Relaxed structures: amorphous Al62Hf24Sc14 oxide

A learned potential made each cell by melting and quenching, and DFT then relaxed it at 0 K.

A cell of the glass, with its volume free (Al23Hf9O60Sc5), relaxed in r2SCAN+rVV10:
97
Lattice="10.3677 0 0 0 10.3677 0 0 0 10.3677" pbc="T T T"
O 5.494 2.407 0.042
Hf 1.673 6.975 0.144
O 7.204 7.447 0.097
Al 1.826 0.449 0.375
O 3.575 0.516 0.362
Hf 7.26 3.388 0.601
Al 8.591 6.44 0.622
O 1.653 9.018 0.579
O 3.303 6.12 0.703
Sc 7.754 9.431 0.822
O 2.251 2.529 0.865
O 8.703 2.045 0.984
Hf 5.143 6.636 1.03
Al 4.098 2.006 1.156
O 4.727 8.686 1.398
O 0.67 0.669 1.744
O 6.291 5.026 1.724
O 4.005 3.476 2.195
O 0.981 7.129 2.169
Al 9.875 1.933 2.272
O 8.862 6.123 2.313
O 9.063 9.068 2.318
O 0.327 3.459 2.522
Hf 0.698 9.082 2.517
Al 2.179 3.369 2.558
O 6.47 7.46 2.639
O 4.491 0.982 2.688
O 6.645 2.771 2.662
Al 5.458 4.076 2.925
Al 5.566 8.91 2.92
O 6.884 10.127 2.909
Sc 0.29 5.48 3.212
O 4.038 6.731 3.306
Al 6.123 1.283 3.369
O 2.18 4.894 3.437
Al 7.734 6.719 3.532
O 8.988 1.283 3.668
O 2.363 9.414 3.668
O 2.344 2.219 3.961
Al 8.495 9.658 4.009
Al 3.372 8.057 4.175
O 4.698 9.216 4.426
Hf 3.471 0.64 4.466
Al 3.419 5.492 4.55
O 5.018 4.6 4.552
O 10.289 9.597 4.56
O 8.168 7.986 4.695
O 7.674 5.476 4.77
O 5.329 1.475 4.969
O 0.198 6.217 5.07
O 7.708 0.03 5.532
Hf 9.08 1.783 5.585
Al 1.967 2.955 5.593
O 2.969 7.114 5.623
O 0.241 2.947 5.665
O 2.615 4.542 5.939
O 7.439 2.913 5.952
Hf 6.371 4.757 6.113
Sc 8.949 6.674 6.169
Al 0.377 9.526 6.248
O 2.849 1.596 6.382
Al 6.017 1.97 6.481
O 2.137 9.519 6.599
Sc 1.393 5.967 6.728
Al 6.875 9.498 6.808
O 5.586 8.3 6.915
O 9.906 0.582 7.053
O 10.232 8.148 7.19
O 4.872 5.881 7.291
O 5.408 3.327 7.403
O 7.514 5.785 7.375
Hf 3.615 8.079 7.474
O 6.2 0.635 7.574
O 10.087 5.471 7.612
Al 2.495 0.51 7.756
O 7.819 8.433 7.911
O 2.195 7.032 8.427
O 3.785 9.893 8.449
Al 4.561 4.513 8.474
Hf 6.343 6.997 8.476
Al 9.4 8.457 8.735
O 3.049 3.839 8.836
O 1.358 0.799 9.073
Sc 9.599 1.372 9.056
O 7.717 2.304 9.09
O 0.182 3.111 9.089
Al 6.289 1.307 9.216
Al 9.916 4.762 9.172
O 4.688 7.822 9.417
O 5.665 5.327 9.644
O 9.126 9.872 9.77
Al 1.743 3.555 9.873
O 9.822 7.223 9.949
O 6.207 10.195 10.132
O 8.477 4.86 10.198
Al 4.529 9.502 10.158
O 0.907 5.082 10.329

A cell of the glass, with its volume free (Al24Hf9O63Sc6), relaxed in r2SCAN+rVV10:
102
Lattice="10.4258 0 0 0 10.4258 0 0 0 10.4258" pbc="T T T"
O 6.466 1.038 0.189
Al 4.405 3.192 0.224
O 1.133 6.699 0.342
O 7.192 8.602 0.432
O 2.184 9.477 0.377
O 3.223 4.474 0.511
O 6.675 5.921 0.71
O 3.715 7.015 0.697
O 3.613 1.749 0.779
O 8.228 2.661 0.942
Al 0.625 10.166 0.859
O 0.796 3.318 0.968
O 9.296 5.335 1.208
Hf 5.6 7.72 1.195
O 10.066 8.784 1.347
O 5.682 3.477 1.49
Al 2.88 8.366 1.529
Al 6.677 2.005 1.613
O 8.464 0.321 1.696
Al 2.123 4.099 1.828
Al 8.323 8.958 1.861
Hf 9.601 3.544 2.072
Hf 0.068 6.921 2.07
Al 6.452 4.959 2.173
Al 2.828 1.42 2.262
O 1.352 0.436 2.363
O 4.285 8.879 2.468
O 1.672 5.528 2.657
O 8.472 7.308 2.682
O 1.77 8.116 2.834
O 6.735 8.953 2.928
O 2.607 3.023 3.12
O 5.75 6.32 3.069
O 6.624 1.329 3.263
O 7.756 4.452 3.336
O 9.796 1.891 3.401
O 4.004 1.102 3.547
Al 8.334 0.867 3.572
Al 0.422 0.213 3.881
O 10.312 4.319 3.868
Al 6.984 7.419 3.865
Hf 5.255 10 3.941
O 9.243 9.816 3.977
O 0.028 6.698 4.277
O 4.977 3.86 4.411
Al 1.382 5.499 4.435
Al 9.006 5.511 4.434
Al 3.754 2.618 4.492
Al 2.411 8.259 4.49
O 1.245 1.364 4.963
O 2.78 6.585 4.952
O 5.601 7.822 5.067
O 1.093 9.31 5.119
O 3.552 9.531 5.149
Sc 6.93 3.493 5.154
Sc 4.722 5.76 5.21
O 8.07 6.895 5.151
O 8.291 1.808 5.295
Hf 10.253 2.838 5.445
Sc 9.665 8.304 5.564
O 6.183 10.348 5.729
Al 2.405 0.359 5.86
O 1.447 4.365 5.856
O 8.814 4.389 5.857
O 3.522 1.872 6.119
O 6.391 5.172 6.229
O 9.018 9.931 6.765
O 6.308 2.641 6.892
Hf 5.563 8.725 6.873
O 4.109 4.751 6.957
O 9.909 6.949 6.974
Hf 7.497 1.018 7.06
Sc 8.097 5.925 7.245
O 10.411 2.096 7.279
Al 2.411 4.646 7.355
O 1.927 0.263 7.546
O 3.848 8.189 7.638
Al 5.731 4.168 7.742
O 6.967 7.653 7.729
Al 3.548 2.136 7.935
Hf 10.296 0.111 8.172
O 2.148 3.171 8.343
O 6.524 10.02 8.315
O 2.122 5.903 8.545
O 4.08 0.605 8.647
O 0.872 8.764 8.633
O 8.469 1.654 8.704
O 7.064 4.859 8.721
Sc 0.217 6.805 8.826
O 4.757 3.152 8.933
Hf 2.847 9.347 8.852
O 9.711 4.73 9.042
Sc 0.225 3.033 9.162
Al 7.756 8.49 9.153
O 8.699 6.995 9.404
O 8.892 9.774 9.498
Al 5.436 0.085 9.643
O 0.147 1.015 10.12
Al 8.183 5.425 10.077
Al 2.637 5.975 10.224
O 4.717 9.032 10.176
Al 8.407 0.931 10.362

A cell of the glass, with its volume free (Al23Hf9O60Sc5), relaxed in r2SCAN+rVV10:
97
Lattice="10.2649 0 0 0 10.2649 0 0 0 10.2649" pbc="T T T"
O 0.354 4.426 0.14
O 6.661 0.99 0.198
O 3.39 1.932 0.166
Hf 1.459 2.642 0.167
O 9.452 1.94 0.288
O 0.295 9.289 0.342
Al 8.48 6.506 0.399
O 3.111 9.438 0.57
O 4.076 6.67 0.656
O 2.688 4.308 1.039
O 7.842 4.875 0.967
O 7.08 7.376 1.047
Hf 5.786 5.777 1.116
Al 8.117 1.177 1.213
Al 4.162 3.226 1.162
Sc 1.095 5.728 1.665
O 9.615 6.98 1.655
O 5.374 9.333 1.679
O 1.684 7.849 1.826
Al 10.202 8.663 1.927
O 8.394 9.799 1.869
O 1.347 1.812 2.064
Hf 3.683 8.206 2.1
Al 6.974 8.79 2.082
O 4.688 1.811 2.232
O 7.563 2.493 2.357
O 5.145 4.251 2.363
Al 8.316 4.136 2.559
O 10.069 4.2 2.644
Sc 2.962 1.145 3.089
O 4.875 6.797 3.131
Al 5.97 2.464 3.276
O 2.118 5.836 3.497
O 2.808 3.205 3.748
O 10.181 9.078 3.666
O 3.384 9.427 3.678
Hf 0.77 2.904 3.838
O 7.489 4.852 3.848
O 7.178 8.105 3.778
Hf 3.968 4.876 4.1
O 6.28 1.14 4.438
O 9.451 1.62 4.434
Al 8.776 8.321 4.504
Al 5.815 7.282 4.601
O 1.625 1.116 4.672
O 5.336 3.354 4.756
Al 0.117 0.153 4.894
Al 7.827 1.267 5.267
Hf 1.175 6.115 5.283
O 0.269 4.215 5.373
Al 6.797 4.493 5.448
O 5.563 5.767 5.389
O 9.539 7.069 5.406
Al 3.452 9.032 5.394
O 8.568 9.797 5.492
O 2.021 8.031 5.733
O 2.925 5.23 5.832
O 4.888 8.149 5.84
O 7.821 2.975 5.881
O 3.763 0.286 6.211
Hf 5.091 1.839 6.37
Al 9.163 3.964 6.495
O 0.596 10.139 6.596
O 3.217 2.738 6.65
O 8.014 5.298 6.668
O 6.905 0.752 6.845
Sc 2.116 1.188 6.964
O 7.254 7.847 7.1
O 5.276 3.891 7.225
Al 0.944 8.317 7.155
Al 8.024 9.469 7.218
Al 3.473 4.405 7.306
O 0.704 6.398 7.315
Al 8.815 6.789 7.322
O 9.504 8.452 7.747
Hf 5.396 7.409 7.868
O 9.965 3.849 8.022
O 3.964 6.01 8.201
O 5.119 1.351 8.438
O 1.807 8.954 8.519
O 8.331 0.229 8.648
Al 6.92 1.327 8.667
O 2.289 4.298 8.708
Al 6.028 4.34 8.711
O 1.28 1.504 8.787
O 7.245 3.08 8.796
Al 0.68 5.326 8.783
Sc 0.001 10.246 8.924
O 5.129 8.935 8.971
O 9.147 6.13 9.088
O 6.409 6.024 9.179
Sc 8.876 3.697 9.701
Al 3.208 5.48 9.808
O 1.669 6.53 9.914
O 4.945 4.235 10.127
Hf 4.726 0.278 10.194
Al 1.793 8.362 10.183

A cell of the glass, with its volume free (Al23Hf9O60Sc5), relaxed in r2SCAN+rVV10:
97
Lattice="10.2115 0 0 0 10.2115 0 0 0 10.2115" pbc="T T T"
Al 0.198 2.383 0.244
O 9.723 5.782 0.333
O 5.974 2.054 0.444
Al 9.184 7.64 0.537
Sc 2.943 0.15 0.592
O 4.823 4.567 0.645
O 5.229 7.052 0.691
O 8.788 2.802 0.766
O 2.271 5.821 0.768
Al 8.456 4.663 1.077
Al 6.071 8.587 1.079
O 1.238 3.541 1.172
O 7.89 8.737 1.336
O 3.563 2.033 1.358
O 4.927 9.96 1.609
Al 5.622 5.652 1.692
O 7.343 5.906 1.922
Hf 0.842 5.654 2.173
O 10.062 7.487 2.154
O 2.573 9.306 2.348
Hf 5.695 1.61 2.368
O 7.556 1.014 2.714
O 9.37 4.593 2.671
Al 8.464 9.749 2.709
Hf 2.301 2.704 2.863
O 6.71 3.343 2.879
O 5.785 8.062 2.878
O 10.178 10.01 2.907
Al 1.055 8.579 2.992
Al 4.226 9.04 3.031
O 0.329 2.299 3.317
O 4.968 5.424 3.338
O 1.881 6.96 3.328
O 2.18 4.541 3.549
Hf 8.65 2.983 3.675
O 4.416 2.675 3.829
Hf 7.281 6.922 3.789
O 8.128 8.807 4.184
O 5.009 0.074 4.275
O 2.376 1.208 4.311
Al 5.778 4.03 4.297
Hf 3.289 6.012 4.385
O 3.678 8.081 4.52
O 7.281 5.021 4.635
Sc 0.435 0.854 4.737
Al 3.955 1.334 5.028
O 0.827 8.886 4.968
O 8.695 1.352 5.11
O 9.013 6.737 5.132
O 5.923 7.224 5.317
O 9.433 3.804 5.428
Al 9.318 8.411 5.457
Al 5.14 8.859 5.472
O 6.333 2.787 5.634
O 4.767 4.824 5.932
Al 8.523 5.253 5.957
O 2.177 6.601 6.017
Al 2.272 8.423 5.979
Al 7.632 1.859 6.398
O 3.66 9.537 6.391
O 3.849 2.138 6.562
O 1.616 3.874 6.747
Al 5.671 6.215 6.745
Al 5.122 3.282 6.859
O 0.684 1.422 6.998
O 6.047 9.01 6.996
O 9.078 9.171 7.009
Al 10.173 3.201 7.081
Al 1.274 5.535 7.066
O 7.251 5.666 7.221
O 9.716 5.478 7.42
O 8.481 2.915 7.551
O 1.598 8.682 7.629
O 6.823 1.056 7.723
O 4.597 6.93 7.943
Sc 2.386 2.208 7.981
Hf 4.369 9.151 8.317
Hf 7.515 9.379 8.343
Sc 0.212 10.122 8.435
O 5.577 3.288 8.515
Al 8.347 5.801 8.649
O 1.816 6.026 8.661
O 3.654 0.73 8.957
O 0.495 3.354 8.956
Al 1.614 7.735 9.126
O 3.082 3.676 9.224
O 8.144 7.472 9.214
O 8.708 0.593 9.288
Hf 7.455 2.457 9.289
O 5.94 9.224 9.595
O 7.637 4.551 9.684
Sc 3.942 6.132 9.746
Al 1.609 4.541 9.829
O 3.146 8.334 9.78
O 0.276 8.51 9.878
O 1.206 1.004 9.996
Al 4.553 3.03 10.053

A cell of the glass, with its volume free (Al23Hf9O60Sc5), relaxed in r2SCAN+rVV10:
97
Lattice="10.4964 0 0 0 10.4964 0 0 0 10.4964" pbc="T T T"
O 8.332 1.183 0.039
Al 10.038 0.668 0.103
Al 3.292 4.929 0.147
O 3.383 0.762 0.365
Al 9.309 8.141 0.551
O 10.371 9.496 0.653
O 6.959 6.086 0.83
O 7.608 9.166 0.897
Sc 1.961 9.871 0.934
Al 0.385 5.49 0.959
Al 4.194 2.138 1.129
O 0.835 1.19 1.21
O 9.392 4.577 1.451
O 3.404 8.38 1.572
O 5.759 1.538 1.672
Hf 7.316 0.458 1.797
O 3.442 5.252 1.823
Al 8.203 5.837 1.987
O 9.178 7.324 2.106
O 9.004 1.392 2.496
O 1.066 6.213 2.494
O 3.311 2.68 2.58
O 1.471 9.425 2.873
O 0.726 3.414 3.03
Hf 0.51 0.861 3.18
Hf 9.232 3.34 3.184
Hf 2.329 4.667 3.283
Sc 3.348 8.041 3.49
O 8.231 5.109 3.644
Hf 10.479 7.935 3.641
O 7.045 10.092 3.68
O 5.465 7.425 3.844
O 9.797 9.881 3.979
Al 3.352 2.092 4.203
O 7.552 2.515 4.188
Al 6.843 8.441 4.261
O 2.055 0.928 4.527
O 8.396 7.632 4.466
O 5.45 4.483 4.62
O 3.153 6.201 4.559
O 10.024 2.031 4.747
Hf 8.419 0.75 4.901
Al 4.916 6.078 4.876
O 3.891 9.502 4.877
O 4.828 1.636 4.952
O 0.139 6.196 4.978
O 1.546 8.247 5.04
O 2.769 3.524 5.068
Al 2.222 9.855 5.349
Hf 8.792 5.918 5.469
Hf 6.295 3.085 5.656
O 6.522 8.879 5.992
Hf 5.243 10.49 6.11
O 6.93 1.146 6.304
O 8.017 4.231 6.383
Sc 1.685 6.556 6.431
O 9.423 0.24 6.549
O 5.425 6.47 6.539
Al 3.183 3.545 6.772
O 8.433 7.159 7.05
O 1.726 10.259 6.969
Al 6.704 7.544 7.114
O 4.788 3.01 7.219
Sc 0.44 1.416 7.277
O 3.016 5.172 7.356
O 3.106 7.646 7.421
O 1.911 2.829 7.734
O 0.274 5.483 7.702
O 4.275 10.381 7.745
O 0.415 8.036 7.898
Al 4.29 6.247 8.021
Sc 9.348 9.425 7.972
Al 8.511 3.903 8.073
Al 2.01 8.878 8.055
O 9.988 3.027 8.358
O 7.198 2.891 8.573
Al 0.939 4.072 8.586
O 7.407 10.064 8.559
Al 9.737 6.686 8.663
O 5.563 4.978 8.793
O 6.264 7.401 8.808
O 10.469 0.365 8.92
Al 5.367 3.184 8.918
O 8.417 5.383 8.994
Al 7.246 1.222 9.119
O 8.625 8.053 9.409
Al 4.325 0.111 9.493
O 5.531 1.424 9.461
Al 6.832 5.856 9.63
O 2.679 9.117 9.645
O 3.752 6.446 9.798
Al 6.928 8.819 9.768
O 5.221 9.208 10.167
O 4.191 3.429 10.342
O 1.512 4.589 10.258
O 10.403 6.761 10.37
Al 3.913 8.054 10.461

A cell of the glass, with its volume free (Al24Hf9O63Sc6), relaxed in r2SCAN+rVV10:
102
Lattice="10.5573 0 0 0 10.5573 0 0 0 10.5573" pbc="T T T"
O 1.709 3.852 0.054
Hf 5.276 0.245 0.26
Hf 8.964 1.174 0.489
Hf 8.939 4.483 0.475
O 7.224 0.013 0.7
O 4.89 4.107 0.825
O 3.359 1.077 0.896
Al 4.305 7.943 0.968
Sc 2.111 10.002 1.044
O 7.955 2.682 1.138
O 5.084 6.438 1.527
O 0.357 1.553 1.584
Al 1.138 3.255 1.61
O 10.386 4.29 2.03
O 2.854 8.284 1.991
O 5.364 9.1 2.04
O 5.382 1.527 2.114
O 2.855 3.283 2.242
O 7.972 5.017 2.201
O 8.965 0.059 2.313
Al 4.15 4.949 2.27
Al 7.307 9.805 2.309
Sc 6.526 3.192 2.381
O 7.877 8.105 2.391
O 0.43 9.192 2.454
Al 3.627 1.691 2.601
Al 0.064 0.393 2.931
O 2.229 0.466 3.043
Al 9.498 8.297 2.999
Sc 6.7 6.339 3.065
O 2.908 5.798 3.247
O 10.427 6.733 3.15
O 5.497 4.632 3.361
Al 9.457 5.127 3.354
Hf 1.704 7.505 3.417
Al 5.33 8.93 3.863
O 6.587 10.165 3.955
O 7.356 2.361 4.072
O 4.094 1.984 4.334
O 8.277 6.047 4.426
O 9.821 3.824 4.518
O 10.009 0.895 4.577
O 5.65 7.345 4.556
Al 2.489 10.339 4.625
O 9.214 8.719 4.736
Al 8.917 2.355 4.801
O 1.345 9.05 4.846
Sc 5.923 1.277 4.914
O 4.053 9.569 4.945
Al 2.948 5.404 5.017
O 1.923 3.996 5.257
O 2.263 6.952 5.365
Al 2.863 2.544 5.468
Al 8.803 7.185 5.622
O 1.985 1.048 5.658
Al 9.765 10.067 5.753
O 4.387 5.258 5.987
Al 5.723 6.625 6.319
O 10.368 6.98 6.371
Al 1.263 8.035 6.421
O 8.728 2.662 6.536
Sc 0.016 3.865 6.46
O 5.505 0.382 6.659
O 7.435 7.361 6.661
Al 4.527 9.507 6.754
O 8.517 10.554 6.859
O 5.998 2.849 7.04
O 3.414 2.636 7.088
O 0.447 9.673 7.098
Al 4.602 3.997 7.29
O 5.191 8.021 7.301
O 9.105 5.048 7.468
O 0.259 2.099 7.639
Sc 2.037 0.88 7.66
O 6.051 5.358 7.699
O 3.105 9.643 7.749
Al 9.117 1.344 7.854
Hf 7.528 3.929 7.942
Al 6.101 1.258 8.122
O 0.981 4.577 8.11
O 1.614 7.465 8.108
Hf 10.469 6.283 8.431
Hf 7.18 8.459 8.394
O 9.229 8.137 8.715
O 7.677 1.948 8.763
Al 10.448 9.384 8.82
O 4.118 4.349 8.965
O 6.215 10.151 8.95
Al 2.823 8.392 9.122
Al 0.844 3.125 9.163
O 9.666 0.309 9.322
O 2.092 1.827 9.331
O 5.01 1.737 9.489
O 7.244 4.603 9.848
O 6.517 7.358 9.802
Hf 5.384 5.68 9.93
O 1.325 9.288 9.878
O 9.84 2.951 10.011
O 3.745 7.034 9.969
Hf 3.528 2.944 10.319
O 9.948 5.971 10.269
O 3.856 9.379 10.44
